Relaxed structures from a DFT study of O on P's site in free-standing monolayer phosphorene

They can include metastable forms and reference structures, such as a clean host or a free molecule. Learned potentials proposed many of the starting structures, and made any amorphous part.

A slab (OP143, net moment 1 μB), relaxed in HSE06:
144
Lattice="19.7035 0 0 0 27.4992 0 0 0 18" pbc="T T F"
P 1.564 2.869 7.713
P 0.052 26.943 7.781
P 18.09 2.791 7.992
P 19.662 4.342 7.954
P 1.656 25.469 7.952
P 3.258 26.985 8.006
P 4.864 2.683 8.063
P 14.784 2.669 8.122
P 6.541 4.126 8.122
P 13.122 4.125 8.14
P 3.272 4.206 8.069
P 16.376 4.184 8.07
P 1.639 7.314 8.094
P 4.907 7.274 8.125
P 8.192 7.255 8.141
P 11.477 7.261 8.134
P 14.76 7.287 8.111
P 18.045 7.308 8.098
P 6.557 8.731 8.143
P 9.832 8.726 8.143
P 13.108 8.744 8.13
P 3.289 8.77 8.12
P 16.396 8.767 8.121
P 19.691 8.775 8.111
P 1.636 11.877 8.143
P 14.766 11.871 8.149
P 18.052 11.876 8.143
P 19.702 22.474 8.147
P 18.058 25.523 8.053
P 4.959 25.573 8.112
P 6.555 27.087 8.143
P 16.5 27.075 8.058
P 8.182 2.651 8.159
P 11.486 2.651 8.183
P 9.835 4.115 8.155
P 4.923 11.873 8.152
P 8.202 11.866 8.156
P 11.482 11.866 8.155
P 3.281 13.343 8.157
P 6.565 13.34 8.165
P 9.843 13.336 8.167
P 13.123 13.338 8.163
P 16.407 13.342 8.156
P 19.696 13.344 8.153
P 1.642 16.457 8.177
P 4.93 16.458 8.185
P 8.212 16.461 8.192
P 11.491 16.459 8.19
P 14.771 16.458 8.185
P 18.056 16.457 8.177
P 3.286 17.925 8.187
P 6.571 17.929 8.199
P 9.853 17.931 8.202
P 13.132 17.928 8.197
P 16.414 17.926 8.189
P 19.701 17.924 8.181
P 1.651 21.016 8.168
P 4.943 21.024 8.195
P 8.225 21.044 8.212
P 14.777 21.042 8.2
P 18.05 21.018 8.172
P 11.502 21.055 8.214
P 3.296 22.482 8.166
P 6.577 22.503 8.199
P 9.86 22.521 8.21
P 13.145 22.521 8.201
P 16.424 22.505 8.179
P 8.22 25.641 8.189
P 11.513 25.653 8.198
P 14.81 25.655 8.155
P 9.86 27.113 8.206
P 13.164 27.118 8.191
P 1.16 1.139 9.091
P 3.054 0.379 10.054
P 16.646 0.468 10.106
P 4.753 1.866 10.133
P 18.179 2.149 10.121
P 0.001 4.997 10.09
P 1.631 24.822 10.097
P 6.453 0.413 10.212
O 0.034 1.527 10.217
P 8.144 1.871 10.248
P 14.907 1.873 10.204
P 6.531 4.95 10.198
P 3.23 4.963 10.165
P 9.833 4.959 10.222
P 13.135 4.972 10.207
P 16.411 4.989 10.161
P 4.891 6.421 10.194
P 8.18 6.418 10.212
P 11.479 6.43 10.209
P 1.627 6.474 10.161
P 14.769 6.453 10.182
P 18.052 6.457 10.164
P 3.274 9.57 10.205
P 6.554 9.557 10.22
P 9.839 9.553 10.22
P 13.123 9.558 10.212
P 16.407 9.567 10.205
P 19.693 9.57 10.198
P 1.632 11.038 10.214
P 4.919 11.035 10.224
P 8.199 11.024 10.226
P 11.48 11.024 10.225
P 14.762 11.032 10.22
P 18.049 11.037 10.213
P 6.564 14.15 10.247
P 9.847 14.147 10.249
P 13.13 14.147 10.246
P 16.414 14.15 10.239
P 3.279 14.151 10.24
P 19.699 14.151 10.236
P 1.637 15.62 10.248
P 18.056 15.619 10.249
P 0.012 23.337 10.204
P 3.272 23.349 10.225
P 16.446 23.353 10.247
P 4.917 24.814 10.205
P 14.818 24.837 10.236
P 18.093 24.821 10.164
P 9.838 0.417 10.286
P 13.209 0.421 10.27
P 11.52 1.883 10.277
P 4.922 15.619 10.255
P 8.207 15.618 10.261
P 11.489 15.617 10.26
P 14.772 15.617 10.255
P 0 18.744 10.259
P 3.283 18.743 10.266
P 6.572 18.743 10.279
P 9.858 18.747 10.282
P 13.138 18.745 10.277
P 16.42 18.743 10.268
P 1.642 20.214 10.254
P 4.928 20.211 10.274
P 8.214 20.215 10.286
P 11.499 20.218 10.287
P 14.78 20.215 10.276
P 18.061 20.213 10.256
P 6.566 23.346 10.267
P 9.862 23.363 10.28
P 13.166 23.373 10.266
P 8.206 24.822 10.267
P 11.511 24.831 10.272

A slab (OP143, charge -1), relaxed in HSE06:
144
Lattice="19.7035 0 0 0 27.4992 0 0 0 18" pbc="T T F"
P 3.352 26.939 7.819
P 1.505 2.621 7.939
P 4.863 2.651 7.921
P 8.159 2.686 7.916
P 11.452 2.713 7.939
P 14.746 2.756 7.929
P 6.498 4.139 7.908
P 9.794 4.164 7.908
P 13.083 4.189 7.92
P 19.644 4.175 7.908
P 16.325 4.3 7.858
P 1.61 7.267 7.9
P 4.873 7.264 7.895
P 8.162 7.284 7.889
P 11.448 7.311 7.872
P 14.716 7.312 7.873
P 18.021 7.267 7.9
P 3.244 8.744 7.89
P 6.511 8.738 7.891
P 19.669 8.733 7.892
P 9.796 8.765 7.883
P 13.081 8.796 7.872
P 16.389 8.752 7.882
P 1.627 11.876 7.89
P 4.911 11.882 7.891
P 8.191 11.885 7.889
P 11.474 11.884 7.891
P 14.763 11.877 7.888
P 18.049 11.873 7.889
P 3.268 13.348 7.905
P 13.123 13.348 7.906
P 16.409 13.344 7.905
P 19.69 13.345 7.905
P 6.551 13.354 7.905
P 9.835 13.355 7.905
P 1.652 16.468 7.941
P 4.941 16.466 7.941
P 8.231 16.467 7.946
P 11.515 16.468 7.949
P 18.072 16.469 7.947
P 1.713 25.45 7.852
P 5.02 25.507 7.911
P 6.612 27.026 7.928
P 3.171 4.055 7.975
P 14.793 16.469 7.95
P 0.011 17.937 7.965
P 3.298 17.934 7.959
P 6.588 17.933 7.963
P 9.875 17.936 7.969
P 13.156 17.94 7.972
P 16.433 17.939 7.973
P 1.669 21.031 7.986
P 4.981 21.002 7.982
P 8.274 21.021 7.998
P 11.559 21.057 8.015
P 14.83 21.078 8.027
P 18.081 21.053 8.009
P 0.028 22.507 8.011
P 3.339 22.47 7.978
P 6.623 22.475 7.982
P 9.904 22.506 8.008
P 13.189 22.541 8.034
P 16.467 22.551 8.042
P 8.28 25.59 7.974
P 11.572 25.626 8.01
P 0.187 27.038 7.98
P 9.906 27.072 7.974
P 13.197 27.119 8.01
P 17.95 2.785 8.053
P 14.896 25.715 8.08
P 18.145 25.711 8.111
P 16.532 27.202 8.148
O 0.469 0.17 9.48
P 3.262 0.292 9.875
P 1.353 1.513 9.91
P 6.546 0.374 9.995
P 9.845 0.434 10.033
P 4.856 1.794 9.97
P 8.168 1.866 9.993
P 11.466 1.924 10.025
P 14.78 1.977 10.032
P 3.216 4.964 10.022
P 6.514 4.98 9.974
P 9.804 5.015 9.971
P 13.087 5.047 9.982
P 16.338 5.019 9.958
P 19.661 4.989 9.984
P 4.862 6.432 9.972
P 1.598 6.46 9.984
P 8.148 6.462 9.965
P 11.435 6.496 9.952
P 14.722 6.523 9.955
P 18.011 6.459 9.982
P 3.257 9.575 9.963
P 6.533 9.577 9.962
P 9.817 9.585 9.96
P 13.097 9.589 9.955
P 16.391 9.571 9.959
P 19.677 9.568 9.964
P 1.614 11.039 9.962
P 4.896 11.047 9.963
P 8.173 11.047 9.96
P 14.753 11.044 9.96
P 18.037 11.037 9.961
P 11.457 11.059 9.965
P 0 14.146 9.99
P 9.851 14.149 9.992
P 13.137 14.143 9.993
P 16.421 14.143 9.992
P 3.282 14.15 9.99
P 6.567 14.152 9.99
P 1.641 15.617 10.006
P 4.925 15.619 10.007
P 8.212 15.62 10.011
P 11.498 15.614 10.013
P 14.78 15.612 10.013
P 18.062 15.613 10.01
P 3.31 18.729 10.045
P 3.348 23.295 10.046
P 1.717 24.77 9.982
P 4.984 24.77 10.019
P 13.149 0.5 10.053
P 18.041 2.232 10.144
P 0.025 18.735 10.052
P 6.603 18.721 10.052
P 9.891 18.729 10.057
P 13.171 18.737 10.06
P 16.446 18.735 10.061
P 1.671 20.202 10.059
P 4.961 20.191 10.06
P 8.246 20.193 10.07
P 11.53 20.204 10.08
P 14.811 20.21 10.087
P 18.089 20.205 10.075
P 0.066 23.318 10.085
P 6.626 23.305 10.054
P 9.911 23.336 10.081
P 13.202 23.368 10.11
P 16.484 23.376 10.122
P 8.257 24.788 10.058
P 11.544 24.82 10.091
P 14.841 24.85 10.138
P 16.529 0.653 10.181
P 18.155 24.823 10.15

A slab (OP143, charge +1), relaxed in rev-vdW-DF2:
144
Lattice="19.8523 0 0 0 27.2467 0 0 0 18" pbc="T T F"
P 1.531 2.78 7.694
P 0.186 26.756 7.657
P 1.709 25.149 7.805
P 3.322 26.684 7.886
P 4.876 2.61 7.976
P 3.25 4.135 8.041
P 19.783 4.286 7.961
P 5.04 25.281 8.014
P 6.626 26.847 8.049
P 8.225 2.598 8.099
P 18.205 2.71 8.058
P 6.562 4.092 8.065
P 9.888 4.095 8.118
P 13.202 4.109 8.128
P 16.485 4.14 8.08
P 1.639 7.224 8.092
P 4.923 7.176 8.107
P 8.237 7.153 8.125
P 11.549 7.158 8.132
P 14.863 7.183 8.122
P 18.172 7.211 8.111
P 9.892 8.649 8.135
P 3.302 8.704 8.108
P 6.59 8.654 8.128
P 13.197 8.665 8.131
P 16.51 8.691 8.128
P 19.826 8.706 8.112
P 1.646 11.745 8.146
P 4.96 11.743 8.15
P 1.669 20.809 8.102
P 5.003 20.804 8.128
P 18.192 20.812 8.118
P 0 22.289 8.105
P 3.341 22.283 8.104
P 6.646 22.316 8.135
P 16.584 22.356 8.127
P 8.31 25.378 8.106
P 11.628 25.418 8.141
P 14.964 25.462 8.123
P 18.289 25.487 8.136
P 9.946 26.893 8.137
P 16.636 26.975 8.103
P 11.553 2.606 8.152
P 14.868 2.619 8.15
P 8.262 11.732 8.153
P 11.567 11.727 8.157
P 14.874 11.732 8.157
P 18.185 11.74 8.151
P 3.305 13.236 8.154
P 6.616 13.234 8.158
P 9.918 13.224 8.163
P 13.219 13.223 8.163
P 16.527 13.229 8.159
P 19.841 13.234 8.153
P 1.661 16.283 8.151
P 4.979 16.288 8.158
P 8.289 16.295 8.169
P 11.59 16.297 8.172
P 14.888 16.287 8.167
P 18.196 16.283 8.157
P 0.002 17.772 8.155
P 3.319 17.775 8.156
P 6.633 17.785 8.168
P 9.941 17.793 8.173
P 13.244 17.79 8.169
P 16.543 17.778 8.165
P 8.315 20.841 8.152
P 11.619 20.872 8.16
P 14.917 20.877 8.154
P 9.956 22.354 8.153
P 13.269 22.374 8.156
P 13.277 26.931 8.161
P 1.092 1.103 9.187
P 3.05 0.242 10.014
P 1.66 24.609 10.012
P 4.743 1.821 10.078
P 0.001 4.916 10.137
P 6.481 0.354 10.174
P 16.708 0.488 10.227
P 8.171 1.86 10.234
P 18.267 2.17 10.244
P 6.553 4.843 10.201
P 3.229 4.861 10.185
P 9.882 4.866 10.244
P 16.52 4.912 10.217
P 4.905 6.34 10.218
P 8.21 6.344 10.24
P 1.636 6.416 10.203
P 14.86 6.396 10.243
P 18.182 6.395 10.227
P 3.295 9.456 10.243
P 19.837 9.457 10.247
P 1.666 20.06 10.239
P 0.036 23.113 10.21
P 3.312 23.128 10.204
P 16.613 23.189 10.24
P 4.974 24.61 10.164
P 8.284 24.628 10.243
P 14.956 24.679 10.246
P 18.293 24.662 10.246
P 9.88 0.38 10.273
P 13.267 0.399 10.305
O 19.832 1.416 10.343
P 11.562 1.882 10.294
P 14.946 1.914 10.298
P 13.209 4.892 10.251
P 11.536 6.371 10.255
P 6.593 9.435 10.256
P 9.901 9.428 10.261
P 13.213 9.434 10.261
P 16.525 9.449 10.26
P 1.642 10.949 10.263
P 4.953 10.944 10.268
P 8.251 10.925 10.27
P 11.556 10.924 10.275
P 14.864 10.935 10.277
P 18.18 10.947 10.27
P -0.002 14.01 10.279
P 3.309 14.012 10.279
P 6.62 14.012 10.284
P 9.926 14.007 10.288
P 13.23 14.003 10.288
P 16.539 14.007 10.284
P 1.653 15.505 10.275
P 4.966 15.505 10.281
P 8.276 15.506 10.29
P 11.581 15.502 10.293
P 14.884 15.499 10.289
P 18.194 15.502 10.281
P 0.01 18.569 10.272
P 3.32 18.567 10.275
P 6.64 18.572 10.29
P 9.953 18.586 10.294
P 13.258 18.592 10.288
P 16.551 18.571 10.285
P 4.978 20.06 10.263
P 8.292 20.074 10.281
P 11.605 20.087 10.285
P 14.915 20.084 10.278
P 18.208 20.061 10.253
P 6.635 23.121 10.253
P 9.958 23.148 10.272
P 13.294 23.179 10.272
P 11.614 24.653 10.268

A slab (OP143, net moment 1 μB), relaxed in rev-vdW-DF2:
144
Lattice="19.8523 0 0 0 27.2467 0 0 0 18" pbc="T T F"
P 3.364 26.736 7.741
P 1.593 2.638 7.825
P 1.697 25.238 7.796
P 5.04 25.273 7.839
P 0.156 26.847 7.849
P 4.924 2.649 7.878
P 8.238 2.661 7.91
P 3.249 4.112 7.94
P 6.578 4.152 7.919
P 9.889 4.16 7.942
P 16.486 4.166 7.914
P 19.813 4.156 7.909
P 1.667 20.822 7.942
P 4.999 20.796 7.941
P 3.344 22.29 7.926
P 6.658 22.29 7.926
P 8.322 25.35 7.911
P 6.647 26.818 7.87
P 9.958 26.86 7.927
P 11.545 2.67 7.954
P 14.842 2.665 7.977
P 13.194 4.167 7.96
P 1.639 7.199 7.962
P 4.928 7.187 7.96
P 8.242 7.192 7.962
P 11.55 7.199 7.961
P 14.867 7.195 7.976
P 18.175 7.193 7.969
P 3.29 8.695 7.966
P 6.584 8.678 7.97
P 9.894 8.69 7.964
P 13.208 8.691 7.965
P 16.523 8.688 7.972
P 19.832 8.684 7.975
P 1.648 11.737 7.976
P 4.958 11.741 7.973
P 8.263 11.739 7.971
P 11.574 11.735 7.973
P 14.884 11.733 7.978
P 18.193 11.734 7.978
P 3.302 13.232 7.973
P 6.613 13.236 7.971
P 9.921 13.23 7.972
P 13.231 13.227 7.975
P 16.539 13.227 7.976
P 19.846 13.23 7.974
P 1.662 16.283 7.967
P 4.976 16.282 7.966
P 8.292 16.284 7.97
P 11.6 16.285 7.975
P 14.902 16.283 7.978
P 18.206 16.284 7.974
P 0.008 17.777 7.968
P 3.32 17.775 7.96
P 6.635 17.774 7.965
P 9.948 17.778 7.971
P 13.253 17.78 7.975
P 16.554 17.778 7.975
P 8.32 20.807 7.953
P 11.633 20.845 7.971
P 18.206 20.838 7.964
P 14.931 20.865 7.984
P 0.013 22.323 7.954
P 9.964 22.317 7.952
P 13.278 22.353 7.977
P 16.581 22.361 7.983
P 11.632 25.383 7.95
P 14.975 25.472 8.008
P 18.263 25.485 8.021
P 13.264 26.906 7.977
P 16.62 26.993 8.038
P 18.157 2.678 8.103
O 0.354 0.325 9.379
P 1.432 1.548 9.823
P 3.294 0.268 9.856
P 6.578 0.352 9.996
P 4.887 1.815 9.973
P 8.217 1.863 10.026
P 16.505 4.914 10.05
P 19.848 4.91 10.039
P 3.347 23.094 10.036
P 6.653 23.088 10.041
P 1.701 24.595 9.969
P 5.002 24.582 9.994
P 8.299 24.591 10.043
P 9.893 0.39 10.052
P 13.2 0.423 10.099
P 11.529 1.9 10.081
P 14.827 1.942 10.128
P 3.263 4.88 10.077
P 6.58 4.894 10.056
P 9.889 4.918 10.074
P 13.197 4.937 10.088
P 1.64 6.408 10.082
P 4.92 6.376 10.078
P 8.226 6.4 10.081
P 11.537 6.422 10.085
P 14.859 6.427 10.099
P 18.178 6.388 10.085
P 3.297 9.465 10.093
P 6.597 9.461 10.094
P 9.906 9.461 10.091
P 13.217 9.459 10.092
P 16.531 9.46 10.097
P 19.84 9.461 10.099
P 1.642 10.956 10.1
P 4.95 10.96 10.097
P 8.252 10.954 10.094
P 11.563 10.953 10.096
P 14.874 10.952 10.101
P 18.186 10.955 10.103
P 0.004 14.013 10.098
P 3.311 14.015 10.096
P 6.621 14.016 10.095
P 9.93 14.01 10.096
P 13.238 14.007 10.099
P 16.547 14.009 10.099
P 1.657 15.508 10.093
P 4.967 15.51 10.092
P 8.28 15.507 10.095
P 11.587 15.503 10.099
P 14.893 15.501 10.101
P 18.201 15.504 10.098
P 0.018 18.566 10.089
P 3.326 18.561 10.081
P 6.643 18.554 10.088
P 9.958 18.563 10.093
P 13.263 18.569 10.097
P 16.564 18.565 10.098
P 4.988 20.049 10.074
P 1.674 20.058 10.071
P 8.299 20.051 10.083
P 11.61 20.061 10.095
P 14.916 20.064 10.103
P 18.217 20.059 10.088
P 0.044 23.114 10.068
P 9.963 23.109 10.071
P 13.285 23.146 10.097
P 16.6 23.163 10.104
P 11.609 24.616 10.077
P 18.275 24.646 10.119
P 14.939 24.652 10.117
P 16.573 0.551 10.169
P 18.077 2.19 10.259

A slab (OP143, charge -1), relaxed in rev-vdW-DF2:
144
Lattice="19.8523 0 0 0 27.2467 0 0 0 18" pbc="T T F"
P 1.726 25.195 7.805
P 3.376 26.712 7.779
P 1.533 2.621 7.947
P 4.905 2.633 7.945
P 8.228 2.663 7.947
P 16.46 4.286 7.942
P 3.364 22.268 7.946
P 6.675 22.269 7.95
P 5.061 25.256 7.864
P 8.342 25.345 7.933
P 0.188 26.811 7.922
P 6.66 26.806 7.896
P 9.98 26.853 7.948
P 11.546 2.683 7.977
P 14.867 2.72 7.974
P 3.212 4.072 8.033
P 6.556 4.143 7.975
P 9.878 4.162 7.976
P 13.194 4.179 7.994
P 19.801 4.187 7.98
P 1.631 7.2 8.028
P 4.916 7.19 8.029
P 8.231 7.208 8.024
P 11.544 7.236 8.005
P 14.835 7.234 8.008
P 18.165 7.191 8.036
P 3.279 8.697 8.046
P 6.569 8.684 8.047
P 9.878 8.711 8.039
P 13.185 8.748 8.028
P 16.519 8.698 8.041
P 19.823 8.684 8.049
P 14.881 11.734 8.05
P 18.19 11.733 8.05
P 1.666 16.274 8.033
P 4.981 16.274 8.032
P 8.296 16.273 8.039
P 11.606 16.273 8.043
P 14.907 16.272 8.044
P 18.21 16.275 8.039
P 0.013 17.767 8.024
P 3.325 17.765 8.016
P 6.641 17.764 8.021
P 9.955 17.765 8.029
P 13.26 17.768 8.032
P 16.558 17.768 8.033
P 1.681 20.804 7.977
P 5.018 20.772 7.976
P 8.339 20.789 7.992
P 11.648 20.831 8.011
P 18.215 20.825 8.002
P 14.943 20.854 8.025
P 0.026 22.306 7.981
P 9.98 22.303 7.978
P 13.291 22.342 8.008
P 16.592 22.352 8.014
P 11.657 25.378 7.97
P 15.006 25.469 8.037
P 18.281 25.458 8.048
P 13.293 26.9 7.982
P 18.112 2.75 8.102
P 1.644 11.737 8.051
P 4.953 11.745 8.053
P 8.257 11.747 8.051
P 11.565 11.743 8.054
P 3.297 13.233 8.055
P 6.607 13.24 8.055
P 9.914 13.239 8.056
P 13.228 13.229 8.056
P 16.538 13.226 8.057
P 19.844 13.228 8.055
P 16.659 26.979 8.104
O 0.434 0.168 9.472
P 3.277 0.245 9.89
P 1.364 1.505 9.937
P 6.592 0.332 10.023
P 4.883 1.772 10.023
P 1.724 24.571 9.982
P 5.02 24.567 10.018
P 9.918 0.387 10.07
P 13.25 0.444 10.089
P 8.229 1.845 10.054
P 11.556 1.898 10.093
P 14.9 1.937 10.107
P 6.571 4.886 10.109
P 9.888 4.92 10.106
P 16.479 4.913 10.102
P 19.826 4.904 10.119
P 13.197 4.95 10.12
P 1.623 6.4 10.145
P 4.908 6.365 10.141
P 8.218 6.392 10.132
P 11.532 6.425 10.117
P 14.848 6.448 10.119
P 0.027 18.57 10.14
P 3.335 18.563 10.131
P 6.654 18.553 10.139
P 9.969 18.561 10.146
P 13.273 18.57 10.15
P 5 20.048 10.116
P 8.311 20.048 10.127
P 1.685 20.06 10.113
P 11.62 20.061 10.139
P 14.926 20.066 10.149
P 18.225 20.062 10.131
P 0.063 23.096 10.092
P 3.369 23.074 10.053
P 6.673 23.078 10.06
P 9.984 23.109 10.091
P 13.303 23.145 10.124
P 16.613 23.16 10.133
P 8.316 24.582 10.062
P 11.63 24.616 10.097
P 18.296 24.634 10.144
P 14.955 24.654 10.145
P 16.665 0.587 10.211
P 18.181 2.204 10.221
P 3.248 4.873 10.155
P 18.155 6.39 10.151
P 3.289 9.464 10.175
P 6.588 9.463 10.173
P 9.897 9.471 10.17
P 13.201 9.474 10.165
P 16.521 9.455 10.172
P 19.832 9.454 10.178
P 18.179 10.948 10.174
P 1.632 10.952 10.175
P 4.941 10.961 10.176
P 8.242 10.959 10.172
P 11.549 10.971 10.179
P 14.87 10.954 10.173
P 0.004 14.015 10.178
P 3.311 14.021 10.176
P 6.62 14.024 10.177
P 9.928 14.018 10.178
P 13.24 14.009 10.18
P 16.549 14.01 10.18
P 1.656 15.512 10.164
P 4.966 15.517 10.165
P 8.278 15.517 10.17
P 11.59 15.506 10.172
P 14.896 15.503 10.173
P 18.202 15.506 10.169
P 16.572 18.567 10.151
